Relaxed structures from a DFT study of a Si dangling bond (backed by three Si) near the interface of Si2N2O on Si(001)

They can include metastable forms and reference structures, such as a clean host or a free molecule. Learned potentials proposed many of the starting structures, and made any amorphous part.

A periodic cell (H15N100O50Si322, net moment 1 μB), relaxed in HSE06:
487
Lattice="11.5491 11.5491 0 -11.5491 11.5491 0 -0.0578 0.2343 28.0609" pbc="T T T"
O -4.206 7.487 0.094
O 7.351 7.501 0.116
N -0.224 0.231 0.169
N -0.223 11.776 0.169
N -8.044 14.872 0.373
N 3.505 14.871 0.372
Si -2.045 3.909 0.73
Si -5.006 11.497 0.676
Si 6.54 11.5 0.676
Si -2.047 15.458 0.734
Si -5.666 7.631 0.861
Si 5.881 7.637 0.868
Si 1.359 7.759 0.912
Si -10.171 11.88 0.894
Si 1.379 11.877 0.895
Si -6.449 15.24 0.943
Si 5.1 15.24 0.942
Si 1.35 19.308 0.892
Si -1.076 7.803 1.015
Si -1.846 11.649 0.982
Si 9.7 11.652 0.98
Si -1.084 19.33 1.032
Si 2.08 4.016 1.145
Si 2.08 15.563 1.144
Si -9.665 9.8 2.03
Si 1.89 9.803 2.044
Si -1.929 5.864 2.097
Si -5.592 9.648 2.094
Si 5.952 9.653 2.098
Si -5.734 13.355 2.126
Si 5.815 13.357 2.127
Si -1.941 17.407 2.105
Si 5.582 5.712 2.195
Si 5.582 17.261 2.193
Si -1.811 21.217 2.236
Si -2.019 2.06 2.257
Si -1.795 9.678 2.258
Si -2.018 13.606 2.257
Si 1.673 2.081 2.415
Si 1.918 5.975 2.371
Si 1.672 13.63 2.415
Si 1.912 17.528 2.359
Si -7.659 9.754 3.371
Si 3.891 9.76 3.381
Si -3.911 5.813 3.455
Si -7.744 13.461 3.491
Si 3.804 13.463 3.491
Si -3.917 17.359 3.462
Si -0.076 5.772 3.606
Si -3.77 9.618 3.57
Si 7.776 9.616 3.567
Si 0.088 9.745 3.622
Si -3.92 13.538 3.6
Si 7.629 13.54 3.599
Si -0.078 17.325 3.6
Si 0.079 21.281 3.6
Si -0.188 2.039 3.747
Si 3.821 5.929 3.695
Si -0.187 13.588 3.748
Si 3.817 17.481 3.688
Si -3.879 3.938 4.904
Si -3.871 7.705 4.915
Si -0.019 7.763 4.92
Si -7.69 7.898 4.914
Si 3.861 7.899 4.918
Si -7.727 11.587 4.885
Si -3.853 11.579 4.913
Si 3.824 11.593 4.891
Si 7.697 11.579 4.911
Si -7.718 15.428 4.87
Si 3.829 15.431 4.867
Si -3.88 15.483 4.908
Si -3.872 19.255 4.916
Si -0.022 19.311 4.915
Si -0.038 11.622 5.017
Si 11.507 11.615 5.004
Si -0.073 3.943 5.054
Si -0.071 15.493 5.052
Si 5.739 15.486 6.249
Si -2.008 3.936 6.341
Si 1.928 3.892 6.273
Si -1.949 7.749 6.299
Si -5.787 7.802 6.298
Si 1.92 7.785 6.274
Si 5.764 7.803 6.301
Si -9.63 11.614 6.292
Si -5.797 11.607 6.254
Si -1.973 11.594 6.336
Si 1.922 11.619 6.3
Si 5.755 11.609 6.256
Si 9.578 11.592 6.332
Si 1.928 15.442 6.273
Si -5.81 15.483 6.253
Si -2.006 15.485 6.34
Si -1.949 19.298 6.297
Si 1.917 19.334 6.27
Si 1.937 5.825 7.613
Si 5.732 5.841 7.638
Si -9.63 13.541 7.649
Si -5.792 13.555 7.61
Si 5.758 13.558 7.609
Si 1.936 17.376 7.611
Si 5.731 17.391 7.637
Si -1.965 5.841 7.691
Si -5.791 9.723 7.664
Si -1.975 9.675 7.686
Si 1.895 9.697 7.658
Si 5.759 9.724 7.665
Si 9.574 9.675 7.685
Si -1.969 13.543 7.667
Si 1.921 13.545 7.654
Si 9.58 13.541 7.665
Si -1.965 17.39 7.691
Si 1.894 21.246 7.655
Si -0.021 1.999 8.995
Si -3.903 5.834 9.027
Si 0.008 5.8 8.982
Si 3.82 5.818 9.014
Si -7.724 9.716 9.018
Si -0.023 9.69 9.021
Si 3.826 9.716 9.02
Si -0.021 13.549 8.997
Si -7.706 13.57 8.993
Si -3.895 13.554 9.013
Si 3.846 13.572 8.994
Si 7.655 13.554 9.012
Si 0.008 17.349 8.981
Si -3.902 17.383 9.027
Si 3.819 17.368 9.012
Si -0.023 21.239 9.02
Si -3.895 9.72 9.053
Si 7.656 9.721 9.053
Si 0.004 7.721 10.321
Si 3.824 7.756 10.331
Si 0.004 19.271 10.321
Si 3.823 19.305 10.33
Si -0.02 0.093 10.362
Si -0.008 3.898 10.397
Si -3.906 7.765 10.358
Si 7.643 7.765 10.358
Si -0.019 11.642 10.363
Si -7.715 11.674 10.366
Si -3.891 11.667 10.407
Si 3.835 11.675 10.366
Si 7.658 11.667 10.407
Si -0.008 15.448 10.398
Si -7.736 15.453 10.415
Si -3.89 15.451 10.412
Si 3.814 15.454 10.415
Si 7.659 15.451 10.411
Si -1.936 7.728 11.634
Si -1.936 19.277 11.634
Si -5.831 7.729 11.705
Si 5.719 7.728 11.706
Si 1.916 7.759 11.692
Si -9.639 11.713 11.721
Si -1.937 11.655 11.725
Si 1.911 11.713 11.721
Si 9.612 11.655 11.725
Si 1.916 19.308 11.691
Si -1.939 3.893 11.761
Si 1.892 3.898 11.813
Si -5.824 11.678 11.771
Si 5.726 11.678 11.772
Si -5.818 15.431 11.789
Si -1.94 15.442 11.761
Si 1.892 15.448 11.813
Si 5.731 15.432 11.789
Si -1.923 9.655 12.945
Si -1.924 21.204 12.945
Si -9.644 9.742 12.951
Si -5.854 9.678 12.986
Si 1.906 9.742 12.951
Si 5.695 9.678 12.987
Si -1.975 5.86 13.056
Si 1.92 5.872 13.113
Si -5.806 17.368 13.11
Si -1.975 17.409 13.057
Si 1.92 17.421 13.112
Si 5.744 17.368 13.11
Si -1.895 1.981 13.176
Si -1.895 13.53 13.176
Si -9.662 13.544 13.26
Si 1.887 13.545 13.26
Si -5.831 13.56 13.252
Si 5.718 13.561 13.252
Si -3.88 9.545 14.201
Si 7.669 9.545 14.202
Si -7.778 9.697 14.336
Si 3.772 9.697 14.337
Si 0.001 9.827 14.277
Si 0 21.376 14.276
Si -0.057 5.993 14.387
Si -0.057 17.543 14.387
Si -3.876 5.781 14.461
Si 3.85 5.803 14.505
Si -3.819 13.49 14.522
Si 7.73 13.49 14.522
Si -3.876 17.33 14.462
Si 3.85 17.352 14.505
Si -0.035 2.04 14.688
Si -7.761 13.533 14.704
Si 3.788 13.533 14.704
Si -0.035 13.589 14.688
Si -3.89 11.368 15.59
Si 7.658 11.368 15.59
Si -3.947 7.753 15.727
Si 3.775 7.804 15.719
Si -0.02 8.001 15.665
Si -3.948 19.302 15.727
Si 3.775 19.354 15.718
Si -0.022 19.549 15.665
Si 0 4.192 15.847
Si 0 15.741 15.847
Si -3.737 3.895 15.894
Si -7.753 11.439 15.907
Si 3.797 11.438 15.908
Si -0.108 11.493 15.941
Si -3.738 15.444 15.895
Si -0.109 23.043 15.94
Si 3.807 4.003 16.08
Si 3.807 15.552 16.079
Si -1.994 8.229 16.906
Si -5.704 10.689 16.892
Si 5.846 10.688 16.893
Si -1.995 19.778 16.906
Si 1.853 7.865 17.083
Si -5.895 8.174 17.054
Si 5.654 8.173 17.056
Si 1.852 19.415 17.081
Si -2.182 11.123 17.161
Si 9.366 11.123 17.161
Si -5.654 15.217 17.227
Si 5.895 15.214 17.225
Si -1.822 4.431 17.306
Si 1.8 4.642 17.323
Si -9.719 11.103 17.26
Si 1.831 11.102 17.261
Si -1.822 15.981 17.307
Si 1.8 16.191 17.322
N 1.688 6.302 18.026
N 1.908 9.444 17.982
N -2.446 9.595 18.043
N 9.101 9.595 18.043
O -2.262 12.553 18.005
O 9.288 12.553 18.005
N 1.687 17.851 18.024
N 1.907 20.994 17.98
H -1.502 3.36 18.27
N -5.462 13.742 18.259
N 6.088 13.74 18.258
H -1.501 14.91 18.272
O -6.222 7.254 18.416
O 5.328 7.256 18.42
O 1.497 3.497 18.481
Si -1.777 6.591 18.458
O 1.498 15.045 18.478
Si -1.778 18.14 18.459
N -9.609 12.206 18.607
N 1.941 12.205 18.608
N -5.242 16.236 18.623
N 6.307 16.234 18.621
Si -5.391 12.045 18.724
Si 6.158 12.044 18.725
N -3.284 7.165 19.086
N -3.285 18.714 19.088
Si 1.733 2.206 19.42
Si 5.503 5.973 19.421
Si 1.733 13.754 19.419
Si 5.503 17.521 19.417
Si -3.243 8.858 19.471
Si 8.306 8.858 19.473
Si -2.699 13.008 19.485
Si 8.85 13.007 19.485
Si -4.907 14.807 19.504
Si 6.643 14.806 19.503
N -0.524 7.043 19.64
N -6.687 11.214 19.602
N 4.863 11.214 19.605
N -0.526 18.593 19.639
Si 1.12 6.554 19.68
Si 1.665 9.45 19.687
Si -8.229 11.891 19.711
Si 3.321 11.89 19.712
Si 1.118 18.103 19.678
Si 1.663 21.001 19.685
H -3.642 6.686 19.905
O -4.726 9.396 19.927
O 6.823 9.396 19.929
N -4.053 12.032 19.875
N 7.498 12.031 19.875
H -3.641 18.235 19.908
N 4.111 5.13 19.994
O 0.09 9.648 20.035
N -8.175 13.599 19.966
N 3.374 13.599 19.965
N -3.305 14.566 19.964
N 8.245 14.564 19.963
N 4.11 16.679 19.993
O 0.088 21.199 20.033
N 2.114 7.905 20.339
N 2.111 19.455 20.336
O -1.426 12.72 20.443
O 10.124 12.721 20.443
N -9.017 10.623 20.608
N 2.533 10.622 20.61
Si -0.698 8.397 20.718
Si -6.029 10.017 20.749
Si -7.429 14.962 20.659
Si 4.12 14.963 20.658
Si -0.698 19.947 20.717
N 1.347 5.313 20.784
O -5.283 6.475 20.822
Si 5.521 10.018 20.751
O -5.838 14.667 20.841
O 5.71 14.667 20.84
N 1.345 16.859 20.779
O -5.286 18.023 20.83
N 0.81 2.492 20.934
N -2.314 8.799 20.935
N 0.809 14.039 20.931
N -2.314 20.348 20.936
Si 3.004 5.473 21.241
Si 3.001 17.022 21.237
N -6.815 8.595 21.43
N 4.736 8.597 21.436
Si -0.701 2.069 21.587
Si -4.054 11.889 21.59
Si 7.497 11.889 21.592
Si -0.702 13.616 21.587
Si -3.112 3.261 21.677
Si -3.112 14.811 21.678
O -1.503 3.494 21.781
Si 1.346 3.9 21.788
Si 3.086 8.132 21.803
O -1.503 15.042 21.781
Si 1.344 15.447 21.785
Si 3.083 19.682 21.8
N 3.062 3.879 21.876
N 3.061 15.429 21.874
N -5.521 11.141 21.99
N 6.029 11.143 21.992
H -3.853 4.433 22.121
Si -5.639 7.45 22.101
Si 5.911 7.452 22.108
H -3.849 15.985 22.128
O -0.034 8.177 22.186
O -0.034 19.73 22.186
Si -9.124 10.775 22.283
Si 2.425 10.775 22.285
N -2.838 10.979 22.34
N 8.713 10.98 22.341
N 3.082 6.583 22.51
Si -2.862 9.295 22.476
Si 8.689 9.296 22.478
N -3.506 13.319 22.484
N 8.044 13.319 22.485
N 3.07 18.133 22.506
N -4.376 8.473 22.736
N 7.174 8.476 22.739
O -7.933 11.719 22.738
O 3.616 11.719 22.738
O -10.465 11.434 22.839
O 1.084 11.435 22.839
N -8.962 9.253 22.985
N 2.586 9.252 22.986
N -0.793 1.422 23.208
Si -6.414 11.874 23.226
Si 5.135 11.877 23.227
N -0.794 12.97 23.208
N 0.803 4.261 23.435
Si -2.408 12.268 23.404
Si 9.143 12.268 23.405
N -6.383 13.584 23.393
N 5.163 13.587 23.392
H -5.508 14.087 23.412
H 6.037 14.091 23.415
N 0.798 15.806 23.43
N -6.163 6.39 23.465
N 5.394 6.4 23.484
H -4.758 8.809 23.619
H 6.791 8.817 23.619
Si -0.457 8.07 23.747
Si -0.453 19.624 23.748
Si 0.815 1.091 23.888
O -3.602 6.052 23.871
N -1.815 9.13 23.911
Si 0.814 12.64 23.888
O -3.588 17.624 23.91
N -1.815 20.68 23.915
Si 3.784 5.978 23.993
N -1.022 6.497 23.955
N -9.353 13.685 23.964
N 2.192 13.688 23.963
Si 3.778 17.526 23.984
N -1.016 18.052 23.961
Si -7.681 14.159 24.304
Si 3.862 14.16 24.303
N 3.494 4.321 24.442
Si -0.235 5.098 24.425
N 3.488 15.871 24.441
Si -0.236 16.646 24.419
Si -5.021 5.98 24.618
Si 2.185 9.35 24.641
Si -5.014 17.533 24.637
Si 2.19 20.901 24.641
Si 1.888 3.692 24.678
Si 1.882 15.244 24.681
Si -2.344 5.939 24.836
N 0.874 8.206 24.844
N -6.136 11.361 24.823
N 5.412 11.362 24.824
N 0.877 19.76 24.844
H -9.787 10.688 24.936
H 1.753 10.684 24.937
N -3.018 11.58 24.906
N 8.534 11.578 24.907
Si -2.327 17.512 24.87
N -1.675 4.355 25.029
N -1.675 15.917 25.041
H -6.345 10.423 25.134
H 5.199 10.425 25.134
Si -2.339 10.044 25.277
Si 9.214 10.045 25.282
O -5.002 16.038 25.259
O 6.547 16.042 25.259
N 3.208 6.796 25.405
O -10.988 12.262 25.447
O 0.56 12.262 25.447
N 3.21 18.348 25.396
O -8.108 9.304 25.745
O 3.438 9.303 25.745
O -5.112 7.14 25.763
O 6.458 7.128 25.797
N 0.692 5.513 25.864
Si 1.513 6.977 25.871
N 0.704 17.054 25.853
Si 1.516 18.524 25.862
N -7.423 13.629 25.972
N 4.123 13.63 25.97
O -3.459 9.198 26.109
O 8.096 9.208 26.128
Si -6.126 12.535 26.07
Si 5.421 12.537 26.069
N -4.68 13.512 26.146
N 6.868 13.514 26.142
O -2.644 6.686 26.247
N 1.638 3.236 26.342
O -1.137 10.496 26.282
N -1.752 13.296 26.333
N 9.796 13.293 26.331
N 1.634 14.778 26.344
O -2.593 18.279 26.284
O -1.131 22.041 26.287
Si -3.287 12.537 26.373
Si 8.26 12.538 26.372
Si -1.784 3.437 26.457
Si -0.573 12.03 26.543
Si 10.977 12.029 26.543
Si -1.783 14.989 26.462
Si -3.85 7.718 26.601
Si -4.668 15.175 26.615
Si 6.882 15.177 26.614
Si -3.833 19.277 26.627
Si 3.542 19.497 26.648
Si 3.539 7.95 26.654
Si -8.606 13.98 27.152
Si 2.942 13.977 27.153
Si 0.804 4.414 27.26
Si 0.804 15.962 27.26
N -3.171 3.882 27.379
N 1.98 7.664 27.393
N -3.172 15.435 27.38
N 1.981 19.208 27.384
O -6.097 11.677 27.464
O 5.45 11.682 27.464
O -5.755 15.766 27.611
O 5.796 15.768 27.611
N -0.756 3.99 27.703
O -6.849 8.015 27.735
O 4.703 8.019 27.736
H -1.539 8.168 27.664
N -0.757 15.544 27.708
O -9.145 12.562 27.796
O 2.407 12.559 27.798
N -3.407 11.846 28.008
N 8.139 11.85 28.007

A periodic cell (H15N100O50Si322, charge -1), relaxed in HSE06:
487
Lattice="11.5491 11.5491 0 -11.5491 11.5491 0 -0.0578 0.2343 28.0609" pbc="T T T"
O -4.213 7.489 0.095
O 7.319 7.467 0.105
N -0.222 0.23 0.17
N -0.219 11.773 0.173
N -8.044 14.874 0.378
N 3.506 14.866 0.379
Si -2.044 3.898 0.736
Si -5.008 11.5 0.683
Si 6.547 11.49 0.675
Si -2.048 15.507 0.738
Si -1.179 19.351 0.71
Si -5.676 7.634 0.861
Si 5.869 7.627 0.868
Si 1.355 7.759 0.916
Si -10.168 11.865 0.897
Si 1.382 11.875 0.903
Si 5.101 15.238 0.946
Si 1.255 19.303 0.882
Si -1.081 7.803 1.02
Si 9.704 11.608 0.995
Si -1.845 11.661 0.989
Si -6.449 15.242 0.952
Si 2.078 4.012 1.152
Si 2.084 15.574 1.151
Si -9.673 9.777 2.019
Si 1.893 9.8 2.049
Si -1.928 5.859 2.099
Si -5.598 9.649 2.098
Si 5.966 9.643 2.1
Si -5.731 13.357 2.132
Si 5.819 13.353 2.127
Si -1.908 17.506 2.051
Si 5.59 5.71 2.205
Si -2.012 13.629 2.248
Si 5.577 17.262 2.194
Si -1.775 21.129 2.182
Si -2.015 2.039 2.25
Si -1.795 9.684 2.26
Si 1.672 2.073 2.416
Si 1.92 5.974 2.373
Si 1.672 13.634 2.415
Si 1.904 17.549 2.35
Si -7.672 9.755 3.364
Si 3.902 9.757 3.379
Si -3.876 17.364 3.434
Si -3.913 5.811 3.453
Si 7.819 9.609 3.54
Si -7.745 13.459 3.493
Si 3.806 13.463 3.49
Si -0.075 5.77 3.608
Si -3.771 9.619 3.569
Si 0.089 9.746 3.624
Si -3.91 13.543 3.597
Si 7.636 13.535 3.597
Si -0.091 17.324 3.574
Si 0.068 21.282 3.582
Si -0.188 2.032 3.748
Si 3.825 5.927 3.698
Si -0.188 13.594 3.748
Si 3.805 17.477 3.683
Si -3.878 3.934 4.901
Si -3.871 7.705 4.913
Si -0.018 7.762 4.92
Si -7.692 7.896 4.907
Si 3.866 7.897 4.918
Si -7.725 11.583 4.885
Si -3.85 11.582 4.911
Si 3.829 11.591 4.888
Si 7.707 11.565 4.896
Si -7.715 15.426 4.872
Si 3.831 15.432 4.867
Si -3.871 15.496 4.893
Si -3.864 19.254 4.9
Si -0.02 19.308 4.892
Si -0.035 11.627 5.015
Si 11.514 11.603 4.998
Si -0.064 15.506 5.043
Si -0.07 3.938 5.052
Si 5.766 11.605 6.246
Si -5.799 15.486 6.245
Si 5.741 15.483 6.248
Si -2.006 3.934 6.338
Si 1.93 3.89 6.273
Si -1.949 7.749 6.297
Si -5.789 7.802 6.293
Si 1.923 7.785 6.273
Si 5.775 7.803 6.292
Si -9.629 11.615 6.291
Si -5.795 11.61 6.252
Si -1.97 11.595 6.334
Si 1.927 11.619 6.298
Si 9.584 11.591 6.325
Si 1.929 15.439 6.271
Si -1.999 15.485 6.332
Si -1.942 19.297 6.284
Si 1.912 19.333 6.259
Si 1.938 5.824 7.611
Si 5.737 5.842 7.632
Si -9.626 13.539 7.649
Si -5.787 13.558 7.606
Si 5.764 13.553 7.604
Si 1.937 17.377 7.604
Si 5.733 17.39 7.633
Si 1.896 21.243 7.649
Si -1.964 5.84 7.689
Si -5.789 9.723 7.66
Si -1.973 9.676 7.684
Si 1.898 9.698 7.656
Si 5.763 9.722 7.659
Si 9.577 9.672 7.676
Si -1.967 13.547 7.663
Si 1.926 13.545 7.652
Si 9.582 13.538 7.661
Si -1.962 17.392 7.682
Si -0.019 1.998 8.992
Si -3.902 5.833 9.024
Si 0.009 5.8 8.98
Si 3.825 5.818 9.009
Si -7.723 9.715 9.013
Si -0.021 9.69 9.019
Si 3.831 9.715 9.016
Si 7.66 9.72 9.048
Si -0.018 13.549 8.993
Si -7.701 13.572 8.99
Si -3.891 13.555 9.01
Si 3.851 13.569 8.991
Si 7.659 13.553 9.01
Si 0.009 17.349 8.975
Si -3.897 17.383 9.022
Si 3.82 17.368 9.008
Si -0.021 21.238 9.014
Si -3.894 9.72 9.05
Si 0.005 7.721 10.319
Si 3.826 7.756 10.327
Si 0.005 19.27 10.316
Si 3.825 19.305 10.326
Si -0.018 0.091 10.359
Si -0.006 3.897 10.394
Si -3.905 7.765 10.356
Si 7.645 7.764 10.354
Si -0.018 11.643 10.361
Si -7.713 11.674 10.361
Si -3.89 11.667 10.405
Si 3.839 11.674 10.364
Si 7.66 11.665 10.404
Si -0.006 15.449 10.393
Si 7.661 15.45 10.409
Si -7.732 15.454 10.413
Si -3.888 15.452 10.409
Si 3.817 15.454 10.411
Si -1.935 7.728 11.633
Si -1.934 19.277 11.631
Si -5.83 7.729 11.703
Si 5.721 7.728 11.703
Si 1.918 7.759 11.689
Si -9.637 11.713 11.717
Si -1.936 11.655 11.724
Si 1.913 11.713 11.718
Si 9.614 11.654 11.723
Si 1.917 19.308 11.688
Si -1.938 3.892 11.759
Si 1.894 3.899 11.811
Si -5.823 11.677 11.769
Si 5.729 11.676 11.77
Si -5.816 15.432 11.787
Si -1.937 15.442 11.759
Si 1.894 15.448 11.81
Si 5.732 15.432 11.786
Si -9.643 9.742 12.949
Si -1.923 9.655 12.944
Si 1.907 9.742 12.95
Si -1.922 21.203 12.944
Si -5.854 9.678 12.985
Si 5.697 9.677 12.985
Si -1.974 5.86 13.055
Si 1.921 5.872 13.11
Si -5.804 17.368 13.108
Si -1.974 17.409 13.054
Si 1.921 17.421 13.11
Si 5.744 17.368 13.108
Si -1.894 1.981 13.174
Si -1.894 13.531 13.174
Si -5.831 13.561 13.25
Si 5.719 13.56 13.249
Si -9.662 13.544 13.257
Si 1.888 13.545 13.258
Si -3.881 9.546 14.201
Si 7.67 9.544 14.201
Si -7.777 9.698 14.336
Si 3.773 9.697 14.335
Si 0.001 9.827 14.275
Si 0.001 21.376 14.275
Si -0.056 5.994 14.386
Si -0.056 17.544 14.385
Si -3.875 5.781 14.46
Si 3.85 5.803 14.504
Si -3.819 13.49 14.521
Si 7.731 13.49 14.521
Si -3.875 17.33 14.46
Si 3.851 17.352 14.504
Si -0.034 2.04 14.687
Si -7.761 13.534 14.703
Si 3.789 13.533 14.703
Si -0.034 13.59 14.686
Si -3.893 11.369 15.591
Si 7.659 11.368 15.589
Si -3.948 7.753 15.726
Si 3.775 7.805 15.719
Si -0.022 8.001 15.664
Si -3.948 19.302 15.727
Si 3.774 19.354 15.718
Si -0.022 19.55 15.665
Si 0 4.192 15.847
Si 0 15.742 15.845
Si -3.737 3.895 15.893
Si -7.755 11.439 15.907
Si 3.797 11.438 15.907
Si -0.108 11.494 15.939
Si -3.739 15.444 15.894
Si -0.109 23.042 15.94
Si 3.806 4.004 16.078
Si 3.807 15.552 16.078
Si -1.995 8.229 16.906
Si -5.707 10.688 16.893
Si 5.846 10.688 16.894
Si -1.996 19.777 16.907
Si 1.851 7.866 17.083
Si -5.896 8.174 17.054
Si 5.653 8.174 17.055
Si 1.851 19.415 17.083
Si -2.183 11.123 17.16
Si 9.366 11.123 17.161
Si -5.656 15.216 17.227
Si 5.895 15.215 17.226
Si -1.823 4.433 17.306
Si 1.799 4.642 17.324
Si -9.72 11.104 17.263
Si 1.831 11.102 17.26
Si -1.823 15.98 17.305
Si 1.799 16.192 17.322
N 1.685 6.303 18.026
N 1.906 9.444 17.981
N -2.449 9.595 18.043
N 9.099 9.595 18.043
O -2.263 12.552 18.005
O 9.288 12.552 18.006
N 1.686 17.851 18.025
N 1.907 20.994 17.982
H -1.503 3.363 18.272
N -5.465 13.741 18.258
N 6.089 13.74 18.257
H -1.503 14.908 18.267
O -6.222 7.253 18.415
O 5.327 7.255 18.418
O 1.497 3.497 18.481
Si -1.779 6.592 18.458
O 1.496 15.043 18.474
Si -1.781 18.14 18.46
N -9.611 12.206 18.61
N 1.941 12.205 18.605
N -5.245 16.235 18.623
N 6.308 16.234 18.621
Si -5.394 12.044 18.726
Si 6.158 12.043 18.727
N -3.286 7.166 19.086
N -3.287 18.714 19.089
Si 1.731 2.207 19.424
Si 5.501 5.974 19.422
Si 1.732 13.754 19.417
Si 5.503 17.521 19.418
Si -3.246 8.86 19.473
Si 8.304 8.859 19.475
Si -2.701 13.005 19.486
Si 8.85 13.005 19.488
Si -4.909 14.806 19.503
Si 6.644 14.805 19.503
N -0.527 7.044 19.64
N -6.689 11.214 19.604
N 4.861 11.214 19.604
N -0.527 18.591 19.639
Si 1.117 6.555 19.682
Si 1.661 9.452 19.687
Si -8.232 11.89 19.716
Si 3.319 11.891 19.712
Si 1.117 18.101 19.681
Si 1.662 21 19.688
H -3.645 6.687 19.905
O -4.73 9.396 19.928
O 6.821 9.397 19.933
N -4.055 12.03 19.876
N 7.497 12.03 19.877
H -3.644 18.237 19.91
N 4.108 5.131 19.994
O 0.086 9.649 20.033
N -8.178 13.599 19.968
N 3.374 13.6 19.961
N -3.307 14.563 19.96
N 8.245 14.563 19.963
N 4.111 16.678 19.993
O 0.087 21.197 20.033
N 2.11 7.907 20.338
N 2.11 19.454 20.338
O -1.427 12.719 20.442
O 10.125 12.721 20.443
N -9.02 10.622 20.613
N 2.528 10.625 20.609
Si -0.702 8.398 20.719
Si -7.431 14.963 20.661
Si 4.121 14.961 20.658
Si -0.701 19.945 20.719
N 1.344 5.313 20.783
O -5.285 6.477 20.822
O 6.259 6.476 20.829
Si -6.031 10.018 20.753
Si 5.519 10.02 20.755
O -5.841 14.667 20.84
O 5.711 14.665 20.838
N 1.347 16.854 20.776
N 0.807 2.493 20.935
N -2.318 8.801 20.936
N 0.809 14.035 20.927
N -2.316 20.351 20.935
Si 3.001 5.475 21.241
Si 3.001 17.02 21.239
N -6.818 8.596 21.434
N 4.733 8.599 21.435
Si -0.703 2.067 21.592
Si -4.056 11.89 21.593
Si 7.496 11.889 21.595
Si -0.702 13.616 21.587
Si -3.114 3.259 21.679
Si -3.114 14.81 21.675
O -1.505 3.493 21.781
Si 1.343 3.901 21.791
Si 3.082 8.136 21.804
O -1.505 15.041 21.775
Si 1.347 15.441 21.786
Si 3.079 19.681 21.805
N 3.06 3.881 21.876
N 3.064 15.427 21.874
N -5.524 11.144 21.992
N 6.026 11.147 21.993
H -3.855 4.433 22.12
Si -5.644 7.45 22.104
Si 5.907 7.454 22.111
H -3.853 15.984 22.117
O -0.039 8.179 22.187
O -0.038 19.723 22.185
Si -9.126 10.774 22.29
Si 2.421 10.78 22.285
N -2.841 10.981 22.342
N 8.713 10.98 22.34
N 3.074 6.586 22.509
Si -2.865 9.297 22.479
Si 8.688 9.296 22.481
N -3.507 13.32 22.483
N 8.044 13.318 22.487
N 3.07 18.131 22.506
N -4.38 8.475 22.736
N 7.176 8.47 22.742
O -7.933 11.718 22.739
O 3.614 11.725 22.73
O -10.464 11.444 22.839
O 1.083 11.444 22.84
N -8.968 9.251 22.99
N 2.581 9.256 22.985
N -0.795 1.422 23.21
Si -6.416 11.878 23.232
Si 5.131 11.884 23.228
N -0.797 12.972 23.208
N 0.8 4.264 23.436
Si -2.409 12.27 23.408
Si 9.141 12.265 23.412
N -6.386 13.588 23.392
N 5.152 13.594 23.395
H -5.51 14.089 23.42
H 6.028 14.093 23.439
N 0.797 15.796 23.419
N -6.165 6.388 23.466
N 5.385 6.408 23.483
H -4.76 8.809 23.621
Si -0.462 8.071 23.748
H 6.828 8.756 23.656
Si -0.464 19.607 23.746
Si 0.816 1.097 23.893
O -3.606 6.052 23.871
N -1.82 9.132 23.913
Si 0.813 12.648 23.893
O -3.607 17.587 23.866
N -1.029 18.033 23.943
N -1.817 20.674 23.911
Si 3.779 5.984 23.995
N -1.027 6.498 23.954
N -9.352 13.693 23.961
N 2.185 13.698 23.973
Si 3.774 17.53 23.991
Si -7.682 14.164 24.309
Si 3.851 14.164 24.312
N 3.491 4.327 24.441
Si -0.24 5.098 24.427
N 3.482 15.877 24.45
Si -0.244 16.63 24.404
Si -5.024 5.979 24.621
Si 2.179 9.352 24.642
Si -5.017 17.545 24.637
Si 2.167 20.889 24.647
Si 1.887 3.698 24.682
Si 1.871 15.263 24.703
Si -2.349 5.94 24.838
N 0.868 8.207 24.842
N -6.14 11.365 24.828
N 5.41 11.368 24.821
Si -2.348 17.476 24.831
N 0.866 19.736 24.836
H -9.837 10.668 24.932
H 1.745 10.685 24.933
N -3.019 11.584 24.909
N 8.528 11.573 24.908
N -1.679 4.357 25.03
N -1.677 15.891 25.023
H -6.364 10.431 25.142
H 5.242 10.421 25.128
Si -2.342 10.048 25.28
Si 9.22 10.04 25.286
O 6.548 16.042 25.262
O -5.014 16.053 25.269
N 3.199 6.801 25.405
O 0.556 12.258 25.448
N 3.209 18.359 25.394
O -10.978 12.284 25.454
O 3.428 9.306 25.747
O -5.114 7.141 25.762
O 6.47 7.16 25.771
O -8.138 9.312 25.759
N 0.735 17.014 25.817
N 0.688 5.512 25.863
Si 1.505 6.979 25.872
Si 1.511 18.511 25.865
N -7.423 13.635 25.974
N 4.124 13.63 25.976
O -3.463 9.2 26.109
O 8.102 9.2 26.121
Si -6.125 12.542 26.075
Si 5.422 12.538 26.073
N -4.68 13.52 26.144
N 6.869 13.513 26.143
O -2.647 6.69 26.247
O -2.632 18.217 26.241
N 1.642 3.242 26.345
O -1.139 10.496 26.285
N -1.751 13.295 26.342
N 9.796 13.294 26.324
O -1.115 22.056 26.262
Si -3.288 12.543 26.38
Si 8.262 12.533 26.376
N 1.634 14.76 26.359
Si -1.787 3.436 26.459
Si -0.573 12.03 26.55
Si 10.983 12.037 26.547
Si -1.785 14.991 26.467
Si -3.855 7.72 26.604
Si -4.667 15.184 26.62
Si 6.881 15.174 26.618
Si -3.807 19.267 26.633
Si 3.528 7.953 26.656
Si 3.519 19.501 26.662
Si -8.606 13.981 27.159
Si 2.944 13.969 27.165
Si 0.803 4.414 27.265
Si 0.807 15.954 27.265
N -3.172 3.882 27.382
N 1.967 7.665 27.392
N -3.173 15.438 27.38
N 1.968 19.186 27.389
O -6.097 11.685 27.467
O 5.453 11.678 27.464
O -5.757 15.765 27.619
O 5.794 15.766 27.612
N -0.757 3.989 27.702
O -6.851 8.026 27.729
O 4.683 8.017 27.744
H -1.541 8.169 27.669
N -0.76 15.561 27.702
O 2.416 12.546 27.808
O -9.143 12.564 27.798
N -3.408 11.85 28.013
N 8.142 11.843 28.006
